Relaxed structures from a DFT study of interstitial Cu at the quadruple Shockley stacking fault (4,4) on (0001) in SiC (P63mc); 4H polytype

They can include metastable forms, forms that only their symmetry keeps from distorting, and reference structures, such as a clean host or a free molecule. Many lattices were held, and may come from another functional. Learned potentials proposed many of the starting structures, and made any amorphous part.

A periodic cell with the fault and a point defect at one site (144 C, 1 Cu and 144 Si atoms, charge +1), relaxed in r2SCAN:
289
Lattice="9.2277 -5.3276 0 0 10.6552 0 0 0 30.1986" pbc="T T T"
Si 7.69 -2.667 0.008
Si 3.077 -0.003 0.008
Si 6.152 -0.003 0.008
Si 1.538 2.661 0.008
Si 4.614 2.661 0.008
Si 7.69 2.661 0.008
Si 0.001 5.325 0.008
Si 3.076 5.325 0.008
Si 6.152 5.324 0.008
Si 1.538 7.988 0.008
Si 4.614 7.988 0.008
Si 0 10.652 0.008
C 7.69 -2.667 1.898
C 3.077 -0.003 1.898
C 6.153 -0.003 1.898
C 1.539 2.661 1.898
C 4.615 2.661 1.898
C 7.69 2.661 1.898
C 0.001 5.325 1.898
C 3.077 5.325 1.898
C 6.152 5.325 1.898
C 1.539 7.989 1.898
C 4.615 7.989 1.898
C 0.001 10.652 1.898
Si 4.615 -0.891 2.52
Si 7.69 -0.891 2.52
Si 0.001 1.773 2.52
Si 3.077 1.773 2.52
Si 6.152 1.773 2.52
Si 1.539 4.437 2.52
Si 4.615 4.437 2.52
Si 7.69 4.437 2.52
Si 0.001 7.101 2.52
Si 3.077 7.101 2.52
Si 6.153 7.101 2.52
Si 1.539 9.764 2.52
C 4.614 -0.891 4.406
C 7.69 -0.891 4.406
C 0 1.773 4.406
C 3.077 1.773 4.406
C 6.152 1.773 4.406
C 1.538 4.437 4.406
C 4.614 4.437 4.406
C 7.69 4.437 4.406
C 0.001 7.101 4.406
C 3.076 7.101 4.406
C 6.152 7.101 4.406
C 1.539 9.765 4.406
Si 6.152 -1.779 5.033
Si 1.538 0.885 5.033
Si 4.615 0.885 5.034
Si 7.69 0.885 5.033
Si 0.001 3.549 5.033
Si 3.076 3.549 5.033
Si 6.152 3.549 5.033
Si 1.539 6.213 5.034
Si 4.614 6.213 5.033
Si 7.69 6.213 5.034
Si 0 8.877 5.033
Si 3.077 8.877 5.033
C 6.152 -1.779 6.927
C 1.538 0.885 6.927
C 4.615 0.885 6.928
C 7.691 0.885 6.928
C 0.001 3.549 6.927
C 3.076 3.549 6.927
C 6.152 3.549 6.928
C 1.538 6.213 6.928
C 4.614 6.213 6.927
C 7.69 6.212 6.928
C 0 8.877 6.928
C 3.076 8.877 6.928
Si 4.615 -0.891 7.546
Si 7.691 -0.891 7.544
Si 0 1.773 7.545
Si 3.076 1.773 7.545
Si 6.153 1.773 7.546
Si 1.538 4.437 7.545
Si 4.613 4.436 7.544
Si 7.69 4.436 7.546
Si 0 7.101 7.546
Si 3.076 7.101 7.546
Si 6.152 7.1 7.546
Si 1.538 9.765 7.545
C 1.538 -0.889 9.435
C 4.616 -0.892 9.437
C 7.692 -0.892 9.435
C 0 1.772 9.436
C 3.077 1.772 9.436
C 6.154 1.772 9.437
C 1.538 4.437 9.436
C 4.613 4.435 9.435
C 7.689 4.436 9.437
C 0.001 7.102 9.437
C 3.076 7.102 9.437
C 6.151 7.099 9.437
Si 7.689 -2.668 10.054
Si 3.078 -0.004 10.054
Si 6.156 -0.005 10.054
Si 1.538 2.66 10.054
Si 4.615 2.66 10.054
Si 7.69 2.661 10.058
Si 0.001 5.326 10.054
Si 3.076 5.326 10.054
Si 6.149 5.322 10.054
Si 1.538 7.992 10.054
Si 4.614 7.988 10.058
Si -0.001 10.651 10.054
C 7.688 -2.671 11.948
C 3.08 -0.004 11.948
C 6.161 -0.009 11.946
C 1.538 2.66 11.949
C 4.617 2.657 11.948
C 0.002 5.327 11.948
C 3.075 5.327 11.948
C 6.144 5.319 11.946
C 9.224 5.324 11.948
C 1.538 7.997 11.947
C 7.69 2.66 11.954
C 4.614 7.988 11.954
Si 3.078 -1.778 12.572
Si 6.153 -1.782 12.572
Si 9.225 -1.778 12.557
Si 1.538 0.88 12.557
Si 4.626 0.877 12.553
Si 7.693 0.885 12.572
Si 3.08 3.55 12.557
Si 6.152 3.545 12.572
Si 9.226 3.55 12.572
Si 1.539 6.225 12.553
Si 4.612 6.212 12.572
Si 7.678 6.205 12.553
C 4.653 0.861 14.445
C 7.652 6.189 14.445
C 1.539 6.256 14.445
C 3.08 -1.775 14.469
C 6.155 -1.786 14.469
C 9.217 -1.774 14.454
C 1.539 0.871 14.454
C 7.697 0.884 14.468
C 6.15 3.541 14.469
C 3.088 3.553 14.454
C 9.225 3.553 14.469
C 4.608 6.212 14.469
Si 9.16 -3.596 15.036
Si 3.145 1.731 15.035
Si 1.538 4.514 15.035
Si 4.623 -0.904 15.101
Si 7.684 -0.889 15.097
Si 6.166 1.77 15.101
Si 9.222 1.784 15.1
Si 4.621 4.439 15.096
Si 7.682 4.424 15.101
Si 3.082 7.112 15.1
Si 6.138 7.098 15.101
Si 1.539 9.756 15.097
Cu 1.54 2.658 16.404
C 9.163 -3.594 17.022
C 4.617 -0.898 16.997
C 7.663 -0.877 16.996
C 3.142 1.733 17.022
C 6.158 1.771 16.997
C 9.226 1.776 16.997
C 7.688 4.43 16.997
C 1.538 4.511 17.022
C 4.642 4.451 16.996
C 3.08 7.103 16.997
C 6.147 7.099 16.997
C 1.539 9.731 16.996
Si 6.142 -1.786 17.632
Si 4.649 0.863 17.643
Si 7.69 0.895 17.632
Si 6.164 3.541 17.632
Si 9.218 3.54 17.632
Si 1.539 6.25 17.643
Si 4.615 6.223 17.632
Si 7.657 6.191 17.643
Si 3.087 8.868 17.632
Si 9.139 -1.729 17.699
Si 1.539 0.779 17.7
Si 3.167 3.599 17.7
C 6.152 -1.783 19.516
C 9.221 -1.777 19.545
C 1.539 0.874 19.546
C 4.621 0.879 19.523
C 7.692 0.884 19.516
C 6.153 3.545 19.516
C 3.084 3.551 19.546
C 1.539 6.218 19.523
C 4.613 6.212 19.516
C 7.684 6.207 19.523
C -0.001 8.875 19.516
C 3.078 8.875 19.516
Si 7.679 -2.676 20.164
Si 3.088 -0.012 20.164
Si 6.158 -0.008 20.156
Si 1.539 2.659 20.159
Si 4.627 2.652 20.164
Si 7.691 2.659 20.153
Si 0.001 5.336 20.164
Si 3.077 5.336 20.164
Si 6.147 5.319 20.156
Si 9.217 5.315 20.164
Si 1.539 7.993 20.156
Si 4.615 7.986 20.153
C 7.688 -2.671 22.039
C 3.079 -0.006 22.039
C 6.155 -0.007 22.035
C 1.539 2.659 22.034
C 4.617 2.657 22.039
C 7.69 2.659 22.033
C 0.001 5.326 22.038
C 3.076 5.326 22.038
C 6.15 5.321 22.035
C 9.226 5.321 22.039
C 1.539 7.989 22.035
C 4.615 7.987 22.033
Si 4.617 -0.894 22.668
Si 7.691 -0.893 22.669
Si -0.001 1.77 22.668
Si 3.078 1.77 22.668
Si 6.155 1.769 22.668
Si 1.539 4.436 22.668
Si 4.614 4.434 22.669
Si 7.688 4.433 22.668
Si 0.001 7.101 22.668
Si 3.076 7.101 22.668
Si 6.15 7.097 22.668
Si 1.539 9.762 22.668
C 4.615 -0.893 24.546
C 7.691 -0.893 24.547
C 0.001 1.771 24.546
C 3.076 1.771 24.546
C 6.153 1.771 24.546
C 1.539 4.435 24.546
C 4.614 4.435 24.547
C 7.689 4.435 24.546
C 0.001 7.1 24.546
C 3.076 7.1 24.546
C 6.152 7.098 24.547
C 1.539 9.763 24.546
Si 6.153 -1.781 25.181
Si 1.539 0.883 25.181
Si 4.615 0.883 25.181
Si 7.691 0.883 25.182
Si 0.001 3.547 25.181
Si 3.076 3.547 25.181
Si 6.152 3.547 25.181
Si 1.539 6.211 25.181
Si 4.614 6.211 25.182
Si 7.69 6.211 25.181
Si 0 8.875 25.181
Si 3.077 8.875 25.181
C 6.152 -1.78 27.068
C 1.538 0.884 27.067
C 4.614 0.884 27.067
C 7.69 0.884 27.068
C 0.001 3.548 27.067
C 3.076 3.548 27.067
C 6.152 3.548 27.068
C 1.538 6.212 27.067
C 4.614 6.212 27.068
C 7.69 6.212 27.067
C 0 8.876 27.068
C 3.076 8.876 27.068
Si 4.614 -0.892 27.694
Si 7.69 -0.892 27.694
Si 0 1.772 27.694
Si 3.076 1.772 27.694
Si 6.152 1.772 27.694
Si 1.538 4.436 27.694
Si 4.614 4.436 27.694
Si 7.69 4.436 27.694
Si 0.001 7.1 27.694
Si 3.076 7.1 27.694
Si 6.152 7.1 27.694
Si 1.538 9.764 27.694
C 4.614 -0.891 29.576
C 7.69 -0.891 29.576
C 0.001 1.773 29.576
C 3.076 1.773 29.576
C 6.152 1.773 29.576
C 1.538 4.437 29.576
C 4.614 4.437 29.576
C 7.69 4.437 29.576
C 0.001 7.1 29.576
C 3.076 7.1 29.576
C 6.152 7.1 29.576
C 1.538 9.764 29.576

A periodic cell with the fault and a point defect at one site (144 C, 1 Cu and 144 Si atoms, charge +1), relaxed in r2SCAN:
289
Lattice="9.2277 -5.3276 0 0 10.6552 0 0 0 30.1986" pbc="T T T"
Si 7.692 -2.663 0.016
Si 6.168 0.003 0.022
Si 1.53 2.677 0.022
Si 4.624 2.677 0.022
Si 7.69 2.664 0.016
Si 0.001 5.329 0.016
Si 3.077 5.331 0.016
Si 6.153 5.329 0.016
Si 9.214 5.331 0.022
Si 1.533 7.979 0.022
Si 4.621 7.979 0.022
Si 3.077 0.001 0.229
C 4.615 -2.664 1.912
C 7.691 -2.662 1.905
C 0 0.002 1.912
C 6.155 0.002 1.912
C 1.538 2.667 1.912
C 4.616 2.667 1.912
C 7.691 2.666 1.905
C 0.001 5.329 1.905
C 3.077 5.329 1.905
C 6.153 5.329 1.904
C 1.539 7.991 1.912
C 3.077 0.002 2.024
Si 6.156 -3.553 2.541
Si 9.226 -3.549 2.543
Si 7.694 -0.888 2.54
Si 6.156 1.779 2.543
Si 9.226 1.775 2.54
Si 1.539 4.445 2.541
Si 4.616 4.445 2.54
Si 7.688 4.44 2.541
Si 3.077 7.102 2.543
Si 4.64 -0.901 2.574
Si 3.077 1.806 2.573
Si 1.515 9.755 2.574
C 6.155 -3.551 4.421
C 4.622 -0.89 4.439
C 7.692 -0.888 4.42
C 0.001 1.777 4.422
C 3.077 1.785 4.439
C 6.153 1.777 4.421
C 1.539 4.443 4.421
C 4.614 4.443 4.42
C 7.689 4.44 4.421
C -0.001 7.104 4.42
C 3.077 7.105 4.422
C 1.532 9.765 4.44
Si 7.691 -4.44 5.058
Si 6.159 -1.778 5.066
Si 1.536 0.891 5.065
Si 4.618 0.891 5.065
Si 7.691 0.888 5.058
Si 9.222 3.549 5.066
Si 0.002 3.554 5.058
Si 3.077 3.561 5.066
Si 6.152 3.553 5.058
Si 1.538 6.218 5.058
Si 4.616 6.218 5.058
Si 3.077 8.877 5.065
C 7.691 -4.44 6.944
C 3.077 -1.775 6.948
C 6.156 -1.777 6.949
C 1.538 0.89 6.948
C 4.616 0.89 6.948
C 7.69 0.888 6.944
C 0.002 3.553 6.944
C 3.077 3.556 6.949
C 6.152 3.553 6.944
C 9.226 3.551 6.949
C 1.539 6.217 6.944
C 4.615 6.217 6.944
Si 6.154 -3.552 7.574
Si 1.538 -0.887 7.574
Si 4.616 -0.887 7.574
Si 7.692 -0.887 7.574
Si 0 1.777 7.574
Si 3.077 1.778 7.574
Si 6.153 1.777 7.574
Si 1.538 4.442 7.574
Si 4.615 4.442 7.574
Si 7.689 4.44 7.574
Si 0 7.103 7.574
Si 3.077 7.104 7.574
C 6.152 -3.552 9.455
C 1.538 -0.888 9.454
C 4.614 -0.888 9.454
C 7.691 -0.888 9.455
C 0 1.776 9.454
C 3.076 1.776 9.454
C 6.152 1.776 9.454
C 1.538 4.441 9.454
C 4.615 4.441 9.455
C 7.69 4.44 9.455
C 0 7.103 9.455
C 3.076 7.104 9.454
Si 4.614 -2.663 10.082
Si 7.69 -2.664 10.082
Si 0 0 10.082
Si 3.076 0 10.082
Si 6.152 0 10.082
Si 1.538 2.664 10.082
Si 4.614 2.664 10.082
Si 7.69 2.664 10.082
Si 0 5.328 10.082
Si 3.076 5.328 10.082
Si 6.152 5.328 10.082
Si 1.538 7.992 10.082
C 4.614 -2.664 11.965
C 7.69 -2.664 11.965
C 0 0 11.965
C 3.076 0 11.965
C 6.152 0 11.965
C 1.538 2.664 11.965
C 4.613 2.664 11.965
C 7.689 2.664 11.965
C 0 5.328 11.965
C 3.076 5.328 11.965
C 6.152 5.328 11.965
C 1.538 7.992 11.965
Si 7.69 -4.44 12.589
Si 3.076 -1.776 12.589
Si 6.152 -1.776 12.589
Si 1.538 0.888 12.589
Si 4.614 0.888 12.589
Si 7.689 0.888 12.589
Si 0 3.552 12.589
Si 3.076 3.552 12.589
Si 6.152 3.552 12.589
Si 1.538 6.216 12.59
Si 4.614 6.216 12.589
Si 0 8.879 12.589
C 7.69 -4.44 14.474
C 3.076 -1.776 14.474
C 6.152 -1.776 14.474
C 1.538 0.888 14.474
C 4.613 0.888 14.474
C 7.689 0.888 14.474
C 0 3.551 14.474
C 3.076 3.552 14.474
C 6.151 3.552 14.474
C 1.538 6.216 14.474
C 4.614 6.216 14.474
C 0 8.879 14.474
Si 6.152 -3.552 15.101
Si 1.538 -0.888 15.102
Si 4.614 -0.888 15.101
Si 7.69 -0.888 15.101
Si 0 1.776 15.101
Si 3.076 1.776 15.102
Si 6.151 1.776 15.101
Si 1.538 4.44 15.102
Si 4.613 4.44 15.102
Si 7.689 4.439 15.102
Si -0.001 7.103 15.101
Si 3.076 7.104 15.101
C 6.152 -3.552 16.994
C 1.538 -0.888 16.994
C 4.614 -0.888 16.994
C 7.69 -0.888 16.994
C 0 1.776 16.994
C 3.076 1.776 16.994
C 6.151 1.776 16.993
C 1.538 4.44 16.994
C 4.614 4.44 16.994
C 7.69 4.44 16.994
C -0.001 7.103 16.994
C 3.076 7.103 16.994
Si 7.69 -4.44 17.612
Si 3.076 -1.776 17.613
Si 6.152 -1.776 17.613
Si 1.538 0.887 17.613
Si 4.613 0.887 17.613
Si 7.689 0.888 17.612
Si 0 3.552 17.612
Si 3.076 3.552 17.613
Si 6.151 3.551 17.612
Si 1.538 6.216 17.612
Si 4.614 6.216 17.612
Si 0 8.879 17.612
C 7.691 -4.439 19.501
C 3.076 -1.776 19.503
C 6.152 -1.776 19.502
C 1.539 0.888 19.503
C 4.614 0.888 19.503
C 7.69 0.888 19.501
C 0.001 3.552 19.501
C 3.077 3.552 19.502
C 6.152 3.552 19.501
C 1.539 6.216 19.501
C 4.614 6.216 19.501
C 0 8.88 19.502
Si 4.614 -2.664 20.122
Si 7.69 -2.663 20.12
Si 0 0 20.121
Si 3.076 0 20.123
Si 6.152 0 20.122
Si 1.538 2.664 20.121
Si 4.615 2.664 20.122
Si 7.69 2.664 20.12
Si 0 5.328 20.118
Si 3.076 5.328 20.12
Si 6.152 5.328 20.118
Si 1.538 7.991 20.121
C 4.615 -2.665 22.014
C 7.69 -2.663 22.012
C 0 0.001 22.014
C 3.077 0 22.019
C 6.154 0 22.014
C 1.538 2.665 22.014
C 4.616 2.665 22.014
C 7.691 2.665 22.012
C 0.001 5.328 22.008
C 3.077 5.327 22.012
C 6.153 5.328 22.008
C 1.538 7.991 22.014
Si 9.227 -3.55 22.63
Si 4.617 -0.889 22.631
Si 7.694 -0.887 22.627
Si 3.077 1.779 22.631
Si 6.155 1.777 22.631
Si 1.537 4.443 22.627
Si 4.617 4.442 22.627
Si 7.688 4.441 22.627
Si 0 7.101 22.627
Si 3.077 7.102 22.63
Si 6.154 7.101 22.627
Si 1.536 9.766 22.631
C 9.226 -3.549 24.523
C 4.62 -0.891 24.53
C 7.698 -0.887 24.519
C 3.077 1.783 24.529
C 6.156 1.779 24.523
C 9.225 1.77 24.52
C 1.535 4.447 24.519
C 4.619 4.447 24.519
C 7.683 4.441 24.519
C 3.077 7.101 24.523
C 6.156 7.097 24.519
C 1.533 9.765 24.529
Si 6.173 -1.787 25.122
Si 1.534 0.892 25.139
Si 4.621 0.892 25.139
Si 9.209 3.541 25.123
Si 3.077 3.576 25.123
Si 3.077 8.873 25.139
Si 7.693 -4.442 25.152
Si 7.689 0.885 25.152
Si 0.005 3.553 25.152
Si 6.149 3.553 25.152
Si 1.537 6.22 25.152
Si 4.617 6.22 25.152
C 6.236 -1.822 27.02
C 1.516 0.903 27.033
C 4.639 0.903 27.033
C 9.147 3.506 27.02
C 3.077 3.649 27.02
C 3.077 8.853 27.033
C 7.685 0.876 27.053
C 0.016 3.554 27.053
C 6.139 3.554 27.053
C 1.531 6.229 27.053
C 4.624 6.229 27.053
C 7.698 6.204 27.053
Si 4.766 -0.975 27.609
Si 3.077 1.951 27.609
Si 1.389 9.682 27.61
Si 9.221 -3.546 27.688
Si 7.723 -0.888 27.686
Si 6.161 1.782 27.688
Si 9.212 1.75 27.687
Si 7.659 4.439 27.686
Si 1.524 4.47 27.687
Si 4.63 4.47 27.687
Si 3.077 7.095 27.688
Si 6.171 7.078 27.687
Cu 3.079 0.002 28.362
C 6.158 -3.554 29.571
C 4.642 -0.903 29.598
C 7.697 -0.889 29.571
C 0.002 1.777 29.576
C 3.077 1.809 29.598
C 6.152 1.776 29.576
C 9.224 1.774 29.572
C 1.539 4.447 29.572
C 4.616 4.447 29.572
C 7.686 4.438 29.571
C 3.077 7.106 29.576
C 1.512 9.753 29.598

A periodic cell with the fault and a point defect at one site (144 C, 1 Cu and 144 Si atoms, charge +1), relaxed in r2SCAN:
289
Lattice="9.2277 -5.3276 0 0 10.6552 0 0 0 30.1986" pbc="T T T"
C 7.607 -2.616 1.857
C 3.1 -0.013 1.87
C 6.146 0.013 1.891
C 9.22 -0.012 1.891
C 1.538 2.691 1.87
C 4.698 2.712 1.857
C 7.705 2.662 1.891
C 3.085 5.315 1.891
C 6.159 5.341 1.891
C 9.204 5.314 1.87
C 1.539 7.896 1.858
C 4.6 7.99 1.891
Si 9.077 -3.466 2.447
Si 3.228 1.863 2.446
Si 1.538 9.595 2.447
Si 4.623 -0.893 2.525
Si 7.673 -0.861 2.524
Si 9.214 1.747 2.524
Si 6.185 1.777 2.524
Si 1.538 4.449 2.525
Si 7.682 4.435 2.525
Si 4.632 4.467 2.524
Si 3.091 7.075 2.524
Si 6.12 7.105 2.524
Cu 1.541 0.891 3.199
C 6.147 -3.549 4.409
C 9.201 -3.537 4.435
C 4.613 -0.887 4.412
C 7.685 -0.885 4.409
C 3.104 1.791 4.435
C 6.158 1.778 4.409
C 1.538 4.438 4.412
C 4.62 4.443 4.409
C 7.692 4.44 4.412
C 0 7.097 4.409
C 3.077 7.097 4.409
C 1.538 9.736 4.435
Si 6.15 -1.775 5.051
Si 9.222 -1.763 5.058
Si 4.629 0.886 5.058
Si 7.69 0.888 5.052
Si 9.22 3.54 5.058
Si 3.082 3.564 5.058
Si 6.154 3.553 5.051
Si 1.539 6.213 5.051
Si 4.614 6.215 5.052
Si 7.676 6.214 5.058
Si 3.085 8.867 5.058
Si 1.538 0.887 5.266
C 3.078 -1.777 6.948
C 6.152 -1.776 6.94
C 4.616 0.887 6.948
C 7.69 0.888 6.94
C 0 3.554 6.948
C 3.077 3.554 6.948
C 6.152 3.552 6.94
C 1.539 6.215 6.94
C 4.614 6.216 6.94
C 7.688 6.215 6.948
C -0.001 8.878 6.948
C 1.539 0.888 7.06
Si 6.149 -3.55 7.576
Si 9.203 -3.537 7.61
Si 4.617 -0.889 7.579
Si 7.687 -0.886 7.576
Si 3.101 1.79 7.61
Si 6.156 1.777 7.576
Si 1.539 4.442 7.579
Si 4.617 4.442 7.576
Si 7.688 4.438 7.579
Si 0 7.1 7.576
Si 3.077 7.1 7.576
Si 1.539 9.738 7.61
C 6.15 -3.55 9.457
C 9.221 -3.547 9.477
C 4.614 -0.888 9.458
C 7.688 -0.887 9.457
C 3.083 1.78 9.477
C 6.154 1.777 9.457
C 1.538 4.44 9.458
C 4.616 4.441 9.457
C 7.69 4.44 9.458
C 0.001 7.102 9.457
C 3.076 7.102 9.457
C 1.538 9.759 9.477
Si 4.613 -2.664 10.09
Si 7.683 -2.659 10.098
Si 3.079 -0.001 10.097
Si 6.152 0.002 10.09
Si 1.538 2.668 10.098
Si 4.621 2.668 10.098
Si 7.691 2.664 10.09
Si -0.001 5.327 10.09
Si 3.077 5.327 10.09
Si 6.152 5.329 10.09
Si 9.225 5.326 10.097
Si 1.538 7.984 10.098
C 4.613 -2.663 11.97
C 7.687 -2.661 11.975
C -0.001 0 11.975
C 3.077 0 11.975
C 6.152 0.001 11.97
C 1.538 2.665 11.975
C 4.617 2.666 11.975
C 7.691 2.664 11.97
C 0 5.327 11.97
C 3.076 5.328 11.97
C 6.152 5.329 11.97
C 1.538 7.989 11.975
Si 7.689 -4.438 12.602
Si 3.076 -1.777 12.602
Si 6.15 -1.774 12.602
Si 9.227 -1.775 12.602
Si 1.538 0.888 12.602
Si 4.615 0.889 12.602
Si 7.69 0.888 12.6
Si 3.077 3.553 12.602
Si 6.154 3.554 12.602
Si 1.538 6.214 12.602
Si 4.614 6.216 12.6
Si 0 8.879 12.602
C 7.689 -4.439 14.482
C 3.076 -1.776 14.482
C 6.151 -1.775 14.482
C 1.538 0.889 14.483
C 4.614 0.889 14.482
C 7.69 0.889 14.481
C 0 3.553 14.482
C 3.076 3.553 14.483
C 6.153 3.553 14.482
C 1.538 6.215 14.482
C 4.614 6.216 14.481
C 0 8.88 14.482
Si 6.151 -3.551 15.114
Si 1.538 -0.888 15.114
Si 4.613 -0.887 15.114
Si 7.689 -0.887 15.114
Si 0 1.777 15.114
Si 3.076 1.777 15.114
Si 6.152 1.777 15.114
Si 1.538 4.44 15.114
Si 4.615 4.441 15.114
Si 7.69 4.441 15.114
Si 0 7.104 15.114
Si 3.076 7.104 15.114
C 6.152 -3.551 17.002
C 1.538 -0.887 17.002
C 4.614 -0.887 17.003
C 7.689 -0.887 17.002
C 0 1.777 17.002
C 3.076 1.777 17.002
C 6.152 1.777 17.002
C 1.538 4.44 17.002
C 4.614 4.44 17.002
C 7.69 4.44 17.003
C 0 7.104 17.002
C 3.076 7.104 17.002
Si 7.69 -4.439 17.626
Si 3.076 -1.775 17.626
Si 6.152 -1.775 17.626
Si 1.538 0.889 17.625
Si 4.614 0.889 17.626
Si 7.69 0.889 17.626
Si 0 3.552 17.626
Si 3.076 3.553 17.626
Si 6.152 3.552 17.626
Si 1.538 6.216 17.626
Si 4.614 6.216 17.626
Si 0 8.88 17.626
C 7.689 -4.439 19.511
C 3.075 -1.775 19.511
C 6.152 -1.775 19.511
C 1.538 0.889 19.511
C 4.613 0.889 19.511
C 7.689 0.889 19.511
C 0 3.552 19.511
C 3.075 3.552 19.511
C 6.151 3.552 19.511
C 1.538 6.216 19.511
C 4.613 6.216 19.511
C 0 8.88 19.511
Si 4.614 -2.663 20.134
Si 7.69 -2.663 20.134
Si 0 0.001 20.134
Si 3.075 0.001 20.134
Si 6.151 0.001 20.134
Si 1.538 2.665 20.134
Si 4.613 2.664 20.134
Si 7.689 2.665 20.134
Si 0 5.328 20.134
Si 3.075 5.328 20.134
Si 6.151 5.328 20.134
Si 1.538 7.992 20.134
C 4.614 -2.663 22.022
C 7.69 -2.663 22.022
C 0 0.001 22.022
C 3.075 0.001 22.022
C 6.152 0 22.022
C 1.538 2.664 22.022
C 4.613 2.664 22.021
C 7.689 2.664 22.022
C 0 5.328 22.022
C 3.075 5.328 22.022
C 6.151 5.328 22.021
C 1.538 7.993 22.022
Si 6.152 -3.551 22.642
Si 1.538 -0.887 22.643
Si 4.613 -0.887 22.642
Si 7.69 -0.888 22.642
Si 0 1.776 22.643
Si 3.075 1.776 22.643
Si 6.151 1.776 22.642
Si 1.538 4.44 22.642
Si 4.613 4.44 22.641
Si 7.689 4.44 22.642
Si 0 7.104 22.642
Si 3.075 7.105 22.642
C 6.152 -3.552 24.53
C 1.538 -0.887 24.533
C 4.614 -0.888 24.532
C 7.69 -0.888 24.53
C 0 1.776 24.533
C 3.075 1.776 24.533
C 6.151 1.776 24.53
C 1.538 4.44 24.532
C 4.613 4.44 24.53
C 7.69 4.44 24.532
C 0 7.104 24.53
C 3.076 7.104 24.53
Si 7.69 -4.44 25.155
Si 3.076 -1.775 25.156
Si 6.152 -1.776 25.154
Si 1.538 0.888 25.158
Si 4.614 0.888 25.156
Si 7.69 0.888 25.152
Si 0 3.552 25.155
Si 3.076 3.552 25.156
Si 6.152 3.552 25.154
Si 1.538 6.216 25.154
Si 4.614 6.216 25.152
Si 0 8.88 25.156
C 6.153 -1.776 27.05
C 7.69 0.888 27.046
C 6.151 3.551 27.05
C 1.538 6.216 27.05
C 4.614 6.216 27.046
C 7.689 -4.44 27.053
C 3.077 -1.776 27.053
C 1.538 0.888 27.058
C 4.615 0.887 27.053
C 0 3.553 27.053
C 3.076 3.553 27.053
C 0 8.879 27.053
Si 9.226 -3.551 27.667
Si 4.616 -0.889 27.667
Si 7.689 -0.885 27.663
Si 3.078 1.777 27.667
Si 6.155 1.775 27.663
Si 9.226 1.774 27.663
Si 1.538 4.442 27.667
Si 4.615 4.443 27.663
Si 7.688 4.438 27.667
Si 3.078 7.101 27.663
Si 6.149 7.103 27.663
Si 1.538 9.765 27.668
C 9.222 -3.549 29.565
C 4.617 -0.89 29.559
C 7.687 -0.881 29.555
C 3.082 1.779 29.565
C 6.16 1.775 29.554
C 9.224 1.769 29.555
C 1.538 4.443 29.559
C 4.618 4.446 29.554
C 7.687 4.438 29.559
C 3.081 7.097 29.555
C 6.145 7.103 29.555
C 1.538 9.761 29.565
Si 7.67 -2.653 30.158
Si 3.082 -0.003 30.175
Si 6.15 0.004 30.188
Si 9.226 -0.004 30.188
Si 1.538 2.67 30.175
Si 4.635 2.675 30.158
Si 7.695 2.663 30.188
Si 3.079 5.324 30.188
Si 6.154 5.331 30.188
Si 9.222 5.324 30.175
Si 1.538 7.969 30.158
Si 4.61 7.991 30.188
